Relaxed surfaces of BaOs2Si2 (Fddd)

Miller indices refer to the conventional cell with roughly a = 6.2 Å, b = 10.3 Å, c = 12.3 Å. A slab's termination, or an adsorbate's site, needn't be the most stable one. Unless it was free, the lattice is the bulk crystal's, which may come from another functional.

A (111) slab (6 Ba, 12 Os and 12 Si atoms), relaxed in r2SCAN:
30
Lattice="6.1151 0 0 -1.7222 6.6873 0 0 0 29.5891" pbc="T T F"
Ba 3.164 2.886 7.854
Si 1.563 5.867 8.383
Os -0.035 4.232 8.706
Si 0.271 2.09 9.473
Os 4.834 0.293 9.719
Os 1.74 0.307 9.775
Si 4.569 5.21 10.154
Os 4.778 3.039 11.045
Si 3.277 1.221 11.282
Ba 1.706 4.422 11.631
Ba 0.391 0.542 12.925
Si 4.986 3.695 13.286
Os 3.446 1.896 13.54
Si 1.933 6.471 14.53
Os 0.39 4.672 14.79
Os 3.441 4.692 14.799
Si 1.898 2.894 15.059
Os 2.108 0.782 16.049
Si -1.155 5.669 16.303
Ba 5.163 2.135 16.664
Ba 2.126 4.942 17.958
Si 2.276 1.456 18.307
Os -0.947 6.326 18.544
Si -0.738 4.155 19.435
Os 3.814 2.371 19.814
Os 0.719 2.385 19.871
Si 5.283 0.587 20.116
Os 3.866 5.133 20.883
Si 2.268 3.498 21.206
Ba 0.667 6.479 21.735

A (110) slab (8 Ba, 16 Os and 16 Si atoms), relaxed in r2SCAN:
40
Lattice="6.1151 0 0 0 12.1909 0 0 0 25.9893" pbc="T T F"
Si 0.176 3.066 8.018
Si 3.234 12.172 8.018
Ba 1.832 5.919 8.737
Ba 4.89 9.32 8.737
Os 4.776 1.485 8.88
Os 1.718 1.563 8.88
Os 4.737 4.45 9.031
Os 1.679 10.789 9.031
Si 0.177 0.1 9.964
Si 3.234 2.948 9.964
Si 5.054 6.089 10.6
Si 1.996 9.15 10.6
Os 0.441 7.62 11.539
Os 3.498 7.618 11.539
Ba 0.35 3.068 11.641
Ba 3.408 12.17 11.641
Os 3.457 4.558 11.661
Os 0.399 10.681 11.661
Si 1.925 6.117 12.549
Si 4.983 9.121 12.549
Si 0.571 0.022 13.44
Si 3.628 3.026 13.44
Os 2.097 4.586 14.328
Ba 5.203 6.075 14.348
Ba 2.146 9.164 14.348
Os 5.154 10.653 14.328
Os 2.055 1.525 14.45
Os 5.113 1.523 14.45
Si 0.5 3.054 15.389
Si 3.557 12.184 15.389
Si 2.319 6.195 16.026
Si 5.377 9.043 16.026
Os 0.817 4.693 16.958
Os 3.874 10.545 16.958
Os 3.835 7.58 17.109
Os 0.778 7.658 17.109
Ba 3.721 3.224 17.252
Ba 0.664 12.014 17.252
Si 5.377 6.077 17.972
Si 2.32 9.162 17.972

A (101) slab (8 Ba, 16 Os and 16 Si atoms), relaxed in r2SCAN:
40
Lattice="6.9055 0 0 0 10.3659 0 0 0 25.8332" pbc="T T F"
Os 4.037 0.177 8.068
Os 0.584 2.415 8.068
Ba 5.265 5.117 8.519
Ba 1.812 7.84 8.519
Si 1.685 4.306 8.743
Si 5.138 8.651 8.743
Si 1.919 0.687 8.792
Si 5.372 1.904 8.792
Os 3.226 2.637 9.403
Os 6.679 10.32 9.403
Os 2.503 5.211 10.74
Os 5.956 7.746 10.74
Ba 3.87 0.012 11.502
Ba 0.417 2.579 11.502
Si 3.842 3.364 11.512
Si 0.402 5.93 11.452
Si 3.855 7.028 11.452
Si 0.389 9.594 11.512
Os 5.203 5.183 12.174
Os 1.75 7.774 12.174
Os 0.983 0 13.66
Os 4.435 2.591 13.66
Si 5.796 4.411 14.321
Ba 2.315 5.195 14.331
Ba 5.768 7.762 14.331
Si 2.344 8.547 14.321
Si 5.783 0.747 14.381
Si 2.331 1.845 14.381
Os 3.683 0.028 15.094
Os 0.23 2.563 15.094
Os 6.412 5.137 16.43
Os 2.96 7.82 16.43
Si 4.266 5.87 17.041
Si 0.814 7.087 17.041
Si 1.048 3.468 17.091
Si 4.501 9.489 17.091
Ba 4.373 2.657 17.314
Ba 0.921 10.3 17.314
Os 2.149 5.36 17.765
Os 5.601 7.598 17.765
